Relaxed structures from a DFT study of In on Al's site at the threading edge (a-type) dislocation in AlN (P63mc)

They can include metastable forms and reference structures, such as a clean host or a free molecule. Learned potentials proposed many of the starting structures, and made any amorphous part.

The defect in the dipole's cell (Al339InN340, charge -1, net moment 1 μB), relaxed in r2SCAN:
680
Lattice="26.4386 0 -0.0002 1.6211 26.9622 -0.0001 0 0 9.9566" pbc="T T T"
Al 18.087 19.356 0.002
Al 20.007 22.037 0.003
N 8.989 9.062 1.824
N 22.208 16.219 1.845
N 23.56 19.009 1.808
N 20.89 19.054 1.76
N 20.129 21.95 1.83
N 18.904 0.197 1.902
N 22.176 0.158 1.899
N 25.481 0.261 1.898
N 2.366 0.426 1.897
N 15.582 0.377 1.9
N 5.687 0.597 1.899
N 12.266 0.57 1.901
N 8.977 0.668 1.901
N 20.56 2.825 1.896
N 23.795 2.833 1.896
N 0.631 2.936 1.897
N 17.314 2.907 1.899
N 3.948 3.103 1.899
N 14.011 3.084 1.901
N 7.308 3.308 1.903
N 10.659 3.301 1.903
N 19.003 5.523 1.895
N 22.182 5.482 1.893
N 25.37 5.521 1.894
N 2.157 5.645 1.899
N 15.797 5.644 1.9
N 5.453 5.862 1.907
N 12.514 5.863 1.909
N 8.983 6.251 1.935
N 20.659 8.191 1.884
N 23.723 8.183 1.884
N 17.617 8.291 1.886
N 26.778 8.273 1.884
N 3.34 8.46 1.882
N 14.631 8.475 1.883
N 6.216 8.748 1.859
N 11.761 8.755 1.86
N 22.197 10.883 1.873
N 25.184 10.935 1.874
N 19.216 10.961 1.877
N 1.692 11.117 1.877
N 16.279 11.15 1.88
N 4.596 11.368 1.874
N 13.378 11.385 1.875
N 7.491 11.62 1.861
N 10.485 11.624 1.861
N 20.725 13.613 1.863
N 23.68 13.587 1.86
N 17.815 13.827 1.875
N 26.601 13.773 1.869
N 3.067 14.021 1.875
N 14.906 14.051 1.878
N 5.994 14.235 1.873
N 11.98 14.247 1.874
N 8.987 14.311 1.872
N 25.094 16.403 1.851
N 19.332 16.481 1.865
N 1.54 16.68 1.872
N 16.433 16.725 1.878
N 4.481 16.878 1.876
N 13.49 16.901 1.879
N 7.476 16.982 1.878
N 10.494 16.99 1.879
N 26.36 19.326 1.865
N 18.049 19.384 1.881
N 2.879 19.512 1.875
N 5.912 19.631 1.881
N 15.079 19.55 1.881
N 8.98 19.679 1.883
N 12.046 19.651 1.884
N 24.12 21.872 1.866
N 16.92 22.125 1.891
N 27.397 22.052 1.879
N 4.188 22.215 1.887
N 7.381 22.312 1.889
N 10.555 22.332 1.891
N 13.728 22.268 1.892
N 22.15 24.423 1.91
N 25.524 24.548 1.9
N 18.761 24.642 1.899
N 2.419 24.724 1.893
N 15.459 24.828 1.897
N 5.71 24.883 1.894
N 8.964 24.971 1.895
N 12.201 24.953 1.896
Al 22.214 17.974 2.432
In 22.131 20.808 2.426
Al 25.828 21.067 2.444
Al 18.925 2.005 2.477
Al 22.175 1.964 2.476
Al 25.45 2.055 2.476
Al 2.319 2.216 2.477
Al 15.63 2.173 2.478
Al 5.656 2.398 2.478
Al 12.305 2.374 2.478
Al 8.982 2.481 2.478
Al 20.583 4.622 2.478
Al 23.781 4.63 2.478
Al 0.568 4.727 2.48
Al 17.376 4.705 2.48
Al 3.842 4.889 2.482
Al 14.118 4.875 2.483
Al 7.205 5.098 2.502
Al 10.767 5.092 2.503
Al 19.106 7.32 2.482
Al 22.189 7.278 2.48
Al 25.279 7.317 2.481
Al 1.909 7.436 2.485
Al 16.054 7.438 2.485
Al 4.908 7.626 2.487
Al 13.067 7.629 2.487
Al 7.734 7.932 2.494
Al 10.245 7.934 2.495
Al 20.686 9.983 2.479
Al 23.704 9.975 2.478
Al 17.693 10.088 2.481
Al 26.709 10.068 2.48
Al 3.226 10.258 2.479
Al 14.75 10.277 2.48
Al 6.126 10.524 2.477
Al 11.852 10.531 2.477
Al 8.989 10.761 2.476
Al 19.218 12.749 2.476
Al 22.197 12.665 2.472
Al 25.185 12.72 2.474
Al 1.682 12.914 2.475
Al 16.297 12.952 2.478
Al 4.591 13.158 2.477
Al 13.387 13.176 2.478
Al 7.507 13.371 2.48
Al 10.47 13.376 2.481
Al 20.71 15.386 2.469
Al 23.695 15.356 2.464
Al 17.82 15.625 2.475
Al 26.604 15.564 2.469
Al 3.064 15.817 2.475
Al 14.914 15.848 2.478
Al 6.002 16.01 2.479
Al 11.972 16.023 2.481
Al 8.987 16.082 2.48
Al 25.022 18.189 2.456
Al 19.418 18.28 2.471
Al 1.45 18.477 2.471
Al 16.519 18.524 2.479
Al 4.423 18.664 2.475
Al 13.539 18.688 2.479
Al 7.456 18.764 2.477
Al 10.507 18.771 2.478
Al 18.481 21.143 2.475
Al 2.621 21.285 2.462
Al 15.284 21.331 2.474
Al 5.809 21.413 2.471
Al 12.125 21.436 2.475
Al 8.972 21.464 2.474
Al 23.892 23.621 2.469
Al 20.389 23.692 2.478
Al 27.238 23.826 2.465
Al 17.065 23.909 2.474
Al 4.099 23.997 2.47
Al 7.354 24.1 2.473
Al 10.578 24.122 2.475
Al 13.803 24.057 2.474
Al 22.155 26.255 2.474
Al 25.471 26.34 2.473
Al 18.827 26.431 2.479
Al 2.359 26.51 2.473
Al 15.51 26.622 2.475
Al 5.678 26.675 2.474
Al 8.964 26.769 2.475
Al 12.225 26.752 2.475
N 7.703 7.843 4.346
N 10.276 7.842 4.347
N 8.99 10.731 4.333
N 23.702 15.333 4.338
N 20.707 15.37 4.343
N 22.224 17.974 4.305
N 25.071 18.135 4.331
N 18.923 2.026 4.388
N 22.178 1.984 4.387
N 25.451 2.079 4.386
N 2.323 2.248 4.387
N 15.627 2.199 4.389
N 5.661 2.427 4.392
N 12.299 2.402 4.394
N 8.982 2.505 4.393
N 20.584 4.634 4.383
N 23.782 4.644 4.382
N 0.565 4.744 4.383
N 17.379 4.719 4.385
N 3.839 4.912 4.388
N 14.121 4.894 4.39
N 7.221 5.131 4.396
N 10.749 5.125 4.397
N 19.111 7.316 4.374
N 22.189 7.277 4.373
N 25.275 7.316 4.373
N 1.896 7.428 4.372
N 16.069 7.428 4.373
N 4.878 7.601 4.366
N 13.098 7.602 4.367
N 20.683 9.972 4.367
N 23.706 9.965 4.366
N 17.688 10.072 4.369
N 26.715 10.053 4.367
N 3.233 10.236 4.367
N 14.745 10.254 4.37
N 6.131 10.494 4.358
N 11.848 10.501 4.359
N 22.196 12.649 4.356
N 19.208 12.731 4.362
N 25.196 12.7 4.358
N 1.701 12.888 4.364
N 16.283 12.929 4.368
N 4.608 13.134 4.364
N 13.373 13.152 4.366
N 7.517 13.35 4.356
N 10.463 13.354 4.356
N 26.627 15.531 4.355
N 17.812 15.604 4.364
N 3.082 15.793 4.365
N 14.903 15.826 4.369
N 6.014 15.994 4.364
N 11.964 16.006 4.366
N 8.988 16.069 4.365
N 19.424 18.262 4.36
N 1.47 18.456 4.361
N 16.518 18.505 4.37
N 4.433 18.654 4.369
N 13.536 18.677 4.373
N 7.46 18.759 4.371
N 10.507 18.766 4.373
N 25.926 21.092 4.37
N 18.456 21.158 4.385
N 2.644 21.296 4.379
N 15.279 21.337 4.383
N 5.815 21.422 4.379
N 12.124 21.442 4.381
N 8.974 21.472 4.379
N 23.872 23.59 4.399
N 20.395 23.722 4.391
N 17.061 23.937 4.389
N 27.248 23.863 4.384
N 4.105 24.024 4.383
N 7.358 24.121 4.383
N 10.578 24.139 4.384
N 13.8 24.077 4.386
N 22.158 26.274 4.393
N 25.467 26.356 4.389
N 2.364 26.546 4.385
N 18.824 26.459 4.39
N 5.683 26.706 4.387
N 15.504 26.652 4.39
N 8.966 26.794 4.388
N 12.222 26.776 4.389
N 21.638 20.817 4.549
Al 5.439 5.87 4.943
Al 12.529 5.868 4.943
Al 8.985 6.307 4.864
Al 8.989 9.004 4.946
Al 22.216 16.25 4.932
Al 23.579 19.034 4.944
Al 18.903 0.212 4.962
Al 22.175 0.171 4.962
Al 25.477 0.279 4.963
Al 15.585 0.397 4.965
Al 2.366 0.455 4.964
Al 5.688 0.621 4.963
Al 12.267 0.59 4.963
Al 8.978 0.686 4.963
Al 20.561 2.838 4.964
Al 23.795 2.85 4.963
Al 17.315 2.925 4.963
Al 0.628 2.957 4.963
Al 3.945 3.129 4.962
Al 14.014 3.105 4.962
Al 7.309 3.334 4.956
Al 10.659 3.325 4.956
Al 19.008 5.531 4.963
Al 22.182 5.491 4.964
Al 25.365 5.533 4.962
Al 2.146 5.657 4.959
Al 15.809 5.652 4.959
Al 20.661 8.19 4.966
Al 23.722 8.184 4.966
Al 17.622 8.285 4.967
Al 26.774 8.27 4.966
Al 3.333 8.447 4.967
Al 14.64 8.459 4.968
Al 6.219 8.714 4.959
Al 11.758 8.718 4.96
Al 22.196 10.879 4.965
Al 25.188 10.928 4.966
Al 19.212 10.954 4.967
Al 1.701 11.101 4.966
Al 16.273 11.135 4.967
Al 4.607 11.347 4.965
Al 13.369 11.363 4.967
Al 7.502 11.592 4.965
Al 10.475 11.596 4.965
Al 20.724 13.614 4.962
Al 23.683 13.585 4.961
Al 17.808 13.815 4.965
Al 26.612 13.757 4.963
Al 3.08 14.002 4.964
Al 14.896 14.032 4.967
Al 6.006 14.216 4.967
Al 11.97 14.228 4.968
Al 8.988 14.296 4.967
Al 25.098 16.389 4.955
Al 19.344 16.483 4.96
Al 1.544 16.663 4.96
Al 16.435 16.709 4.968
Al 4.486 16.863 4.967
Al 13.488 16.886 4.97
Al 7.479 16.973 4.969
Al 10.494 16.98 4.97
Al 20.956 19.129 5.012
Al 26.342 19.309 4.952
Al 18.084 19.375 4.963
Al 2.87 19.503 4.967
Al 15.095 19.541 4.972
Al 5.909 19.628 4.969
Al 12.052 19.647 4.971
Al 8.981 19.678 4.97
Al 24.152 21.749 4.98
Al 20.199 21.906 5.049
Al 16.933 22.133 4.97
Al 27.421 22.071 4.964
Al 4.19 22.229 4.966
Al 7.382 22.323 4.967
Al 10.558 22.34 4.967
Al 13.734 22.275 4.968
Al 22.14 24.423 4.959
Al 25.512 24.539 4.962
Al 18.776 24.644 4.97
Al 2.417 24.752 4.964
Al 15.464 24.845 4.967
Al 5.71 24.906 4.965
Al 8.966 24.988 4.965
Al 12.204 24.968 4.965
N 6.216 8.748 6.838
N 11.761 8.755 6.838
N 8.989 9.063 6.802
N 7.491 11.62 6.839
N 10.485 11.624 6.839
N 20.726 13.613 6.84
N 23.681 13.584 6.836
N 26.6 13.774 6.849
N 22.212 16.204 6.791
N 25.088 16.406 6.834
N 19.349 16.501 6.846
N 1.538 16.681 6.85
N 23.551 19.015 6.808
N 26.357 19.326 6.837
N 18.059 19.39 6.847
N 18.904 0.201 6.879
N 22.174 0.155 6.878
N 25.476 0.253 6.876
N 2.365 0.425 6.875
N 15.579 0.383 6.878
N 5.686 0.597 6.878
N 12.265 0.572 6.879
N 8.976 0.668 6.88
N 20.561 2.825 6.874
N 23.795 2.832 6.874
N 0.629 2.933 6.876
N 17.314 2.909 6.877
N 3.947 3.103 6.878
N 14.01 3.086 6.879
N 7.308 3.308 6.881
N 10.658 3.302 6.882
N 19.003 5.523 6.873
N 22.182 5.482 6.871
N 25.369 5.521 6.872
N 2.157 5.644 6.877
N 15.797 5.644 6.879
N 5.452 5.862 6.886
N 12.513 5.864 6.887
N 8.983 6.251 6.913
N 20.659 8.191 6.862
N 23.724 8.183 6.862
N 17.617 8.291 6.864
N 26.778 8.273 6.862
N 3.34 8.46 6.86
N 14.632 8.476 6.862
N 22.197 10.882 6.851
N 25.184 10.934 6.852
N 19.217 10.962 6.854
N 1.692 11.117 6.856
N 16.28 11.153 6.859
N 4.596 11.368 6.852
N 13.379 11.386 6.853
N 17.819 13.834 6.855
N 3.067 14.021 6.854
N 14.907 14.052 6.856
N 5.993 14.235 6.851
N 11.981 14.247 6.852
N 8.987 14.311 6.85
N 16.437 16.728 6.857
N 4.48 16.878 6.854
N 13.492 16.9 6.858
N 7.476 16.982 6.856
N 10.495 16.989 6.857
N 20.969 19.152 6.896
N 2.878 19.512 6.854
N 15.082 19.549 6.861
N 5.912 19.631 6.86
N 8.98 19.679 6.862
N 12.047 19.651 6.862
N 24.05 21.791 6.885
N 20.088 21.961 6.91
N 27.393 22.048 6.872
N 16.904 22.128 6.874
N 4.187 22.214 6.868
N 7.38 22.312 6.868
N 10.554 22.332 6.869
N 13.723 22.269 6.87
N 22.141 24.425 6.882
N 25.508 24.522 6.876
N 2.416 24.721 6.873
N 18.755 24.657 6.88
N 15.457 24.831 6.877
N 5.71 24.883 6.873
N 8.964 24.971 6.874
N 12.201 24.953 6.875
Al 22.197 12.663 7.449
Al 23.692 15.348 7.44
Al 20.715 15.383 7.442
Al 26.602 15.564 7.448
Al 22.216 17.919 7.416
Al 25.029 18.186 7.432
Al 19.444 18.312 7.436
Al 1.448 18.478 7.448
Al 22.505 20.529 7.363
Al 25.825 21.057 7.434
Al 18.485 21.16 7.418
Al 2.621 21.284 7.446
Al 15.28 21.332 7.446
Al 23.849 23.595 7.433
Al 20.382 23.68 7.433
Al 27.231 23.824 7.446
Al 17.068 23.911 7.443
Al 4.098 23.996 7.449
Al 22.152 26.253 7.446
Al 25.462 26.326 7.448
Al 18.824 26.438 7.448
Al 18.925 2.006 7.453
Al 22.176 1.962 7.453
Al 25.448 2.05 7.454
Al 2.318 2.215 7.456
Al 15.629 2.176 7.455
Al 5.656 2.398 7.456
Al 12.304 2.375 7.456
Al 8.982 2.481 7.456
Al 20.583 4.622 7.456
Al 23.781 4.629 7.456
Al 0.567 4.725 7.458
Al 17.376 4.706 7.458
Al 3.842 4.889 7.461
Al 14.117 4.876 7.461
Al 7.204 5.098 7.48
Al 10.766 5.093 7.481
Al 19.106 7.32 7.46
Al 22.189 7.277 7.458
Al 25.279 7.316 7.459
Al 1.909 7.435 7.463
Al 16.054 7.439 7.463
Al 4.908 7.626 7.465
Al 13.067 7.63 7.466
Al 7.734 7.932 7.472
Al 10.245 7.935 7.473
Al 20.686 9.983 7.456
Al 23.704 9.975 7.456
Al 17.693 10.089 7.459
Al 26.709 10.068 7.458
Al 3.226 10.258 7.458
Al 14.751 10.278 7.459
Al 6.126 10.524 7.455
Al 11.852 10.532 7.456
Al 8.989 10.761 7.454
Al 19.219 12.75 7.453
Al 25.185 12.717 7.451
Al 1.682 12.914 7.454
Al 16.3 12.956 7.456
Al 4.591 13.158 7.455
Al 13.388 13.177 7.456
Al 7.507 13.371 7.458
Al 10.47 13.376 7.459
Al 17.831 15.637 7.451
Al 3.062 15.817 7.453
Al 14.918 15.85 7.456
Al 6.002 16.01 7.457
Al 11.974 16.023 7.459
Al 8.987 16.082 7.459
Al 16.532 18.528 7.453
Al 4.423 18.664 7.454
Al 13.542 18.687 7.456
Al 7.456 18.764 7.456
Al 10.508 18.771 7.457
Al 5.808 21.413 7.451
Al 12.123 21.436 7.453
Al 8.971 21.464 7.453
Al 7.354 24.1 7.452
Al 10.578 24.122 7.453
Al 13.802 24.057 7.451
Al 2.357 26.507 7.452
Al 15.51 26.624 7.452
Al 5.677 26.674 7.452
Al 8.964 26.769 7.453
Al 12.225 26.752 7.453
N 1.896 7.428 9.35
N 4.878 7.602 9.344
N 13.098 7.603 9.345
N 7.703 7.843 9.325
N 10.276 7.843 9.325
N 20.682 9.969 9.345
N 23.707 9.962 9.344
N 17.685 10.069 9.347
N 26.717 10.051 9.345
N 3.233 10.237 9.346
N 14.744 10.254 9.348
N 6.131 10.495 9.336
N 11.848 10.501 9.337
N 8.989 10.731 9.311
N 22.195 12.641 9.334
N 19.202 12.722 9.338
N 25.2 12.693 9.336
N 1.699 12.891 9.342
N 16.281 12.929 9.346
N 4.607 13.135 9.342
N 13.372 13.152 9.345
N 7.516 13.35 9.334
N 10.462 13.355 9.334
N 20.696 15.343 9.322
N 23.705 15.312 9.317
N 26.617 15.54 9.333
N 17.81 15.604 9.339
N 3.077 15.795 9.343
N 14.902 15.826 9.347
N 6.011 15.995 9.343
N 11.963 16.007 9.345
N 8.987 16.069 9.343
N 22.223 17.853 9.264
N 25.032 18.157 9.301
N 19.409 18.256 9.311
N 1.448 18.458 9.339
N 16.522 18.508 9.349
N 4.424 18.655 9.348
N 7.457 18.76 9.35
N 22.537 20.607 9.333
N 18.922 2.032 9.366
N 22.178 1.988 9.365
N 25.452 2.079 9.363
N 2.322 2.246 9.365
N 15.626 2.204 9.367
N 5.661 2.426 9.37
N 12.298 2.402 9.372
N 8.981 2.505 9.372
N 20.585 4.636 9.361
N 23.782 4.644 9.36
N 0.566 4.744 9.361
N 17.378 4.721 9.363
N 3.839 4.911 9.367
N 14.12 4.896 9.368
N 7.22 5.131 9.375
N 10.748 5.126 9.375
N 19.11 7.316 9.352
N 22.189 7.277 9.352
N 25.275 7.316 9.351
N 16.068 7.427 9.351
N 13.536 18.677 9.351
N 10.505 18.766 9.351
N 18.458 21.143 9.359
N 25.813 21.071 9.358
N 2.614 21.293 9.358
N 15.279 21.335 9.361
N 5.806 21.422 9.358
N 12.123 21.442 9.359
N 8.971 21.471 9.358
N 23.849 23.639 9.359
N 20.396 23.753 9.364
N 17.064 23.935 9.367
N 27.229 23.856 9.361
N 4.099 24.021 9.361
N 7.355 24.12 9.362
N 10.577 24.139 9.362
N 13.8 24.076 9.364
N 22.151 26.289 9.37
N 25.467 26.362 9.364
N 2.361 26.541 9.364
N 18.822 26.475 9.366
N 5.682 26.704 9.365
N 15.504 26.653 9.368
N 8.966 26.793 9.366
N 12.222 26.775 9.367
Al 8.985 6.307 9.842
Al 18.902 0.224 9.941
Al 22.176 0.178 9.939
Al 25.476 0.28 9.94
Al 15.58 0.406 9.944
Al 2.364 0.452 9.942
Al 5.687 0.619 9.941
Al 12.266 0.591 9.942
Al 8.977 0.686 9.941
Al 20.561 2.841 9.942
Al 17.314 2.928 9.941
Al 23.796 2.851 9.941
Al 0.628 2.957 9.941
Al 3.945 3.128 9.94
Al 14.012 3.107 9.94
Al 7.308 3.333 9.934
Al 10.659 3.325 9.934
Al 19.008 5.531 9.941
Al 22.182 5.491 9.942
Al 25.366 5.533 9.941
Al 2.146 5.657 9.937
Al 15.808 5.652 9.937
Al 5.439 5.87 9.921
Al 12.528 5.869 9.921
Al 20.66 8.188 9.944
Al 23.723 8.183 9.944
Al 17.621 8.283 9.946
Al 26.775 8.269 9.945
Al 3.332 8.447 9.945
Al 14.639 8.459 9.946
Al 6.219 8.714 9.937
Al 11.758 8.719 9.938
Al 8.989 9.004 9.924
Al 19.21 10.948 9.946
Al 22.196 10.874 9.944
Al 25.19 10.925 9.945
Al 1.7 11.103 9.944
Al 16.272 11.134 9.945
Al 4.607 11.348 9.944
Al 13.368 11.363 9.945
Al 7.502 11.592 9.943
Al 10.474 11.596 9.943
Al 20.717 13.595 9.942
Al 23.687 13.57 9.941
Al 17.807 13.813 9.941
Al 26.609 13.761 9.94
Al 3.079 14.003 9.943
Al 14.895 14.032 9.945
Al 6.005 14.216 9.945
Al 11.969 14.228 9.946
Al 8.988 14.296 9.945
Al 22.21 16.183 9.944
Al 25.084 16.397 9.932
Al 19.344 16.471 9.936
Al 1.538 16.664 9.94
Al 16.434 16.708 9.945
Al 4.483 16.864 9.946
Al 13.487 16.885 9.948
Al 7.478 16.973 9.947
Al 10.493 16.98 9.948
Al 20.987 19.019 9.893
Al 23.504 18.983 9.928
Al 26.314 19.301 9.943
Al 2.856 19.501 9.946
Al 5.904 19.628 9.947
Al 12.051 19.646 9.949
Al 8.979 19.678 9.948
Al 24.02 21.805 9.923
Al 16.913 22.136 9.949
Al 27.368 22.058 9.937
Al 4.175 22.225 9.943
Al 7.377 22.322 9.945
Al 10.557 22.34 9.946
Al 13.732 22.275 9.947
Al 22.15 24.456 9.941
Al 25.501 24.547 9.938
Al 2.408 24.744 9.941
Al 18.756 24.683 9.946
Al 15.461 24.847 9.944
Al 5.707 24.903 9.943
Al 8.965 24.987 9.943
Al 12.203 24.968 9.944
Al 15.094 19.538 9.95
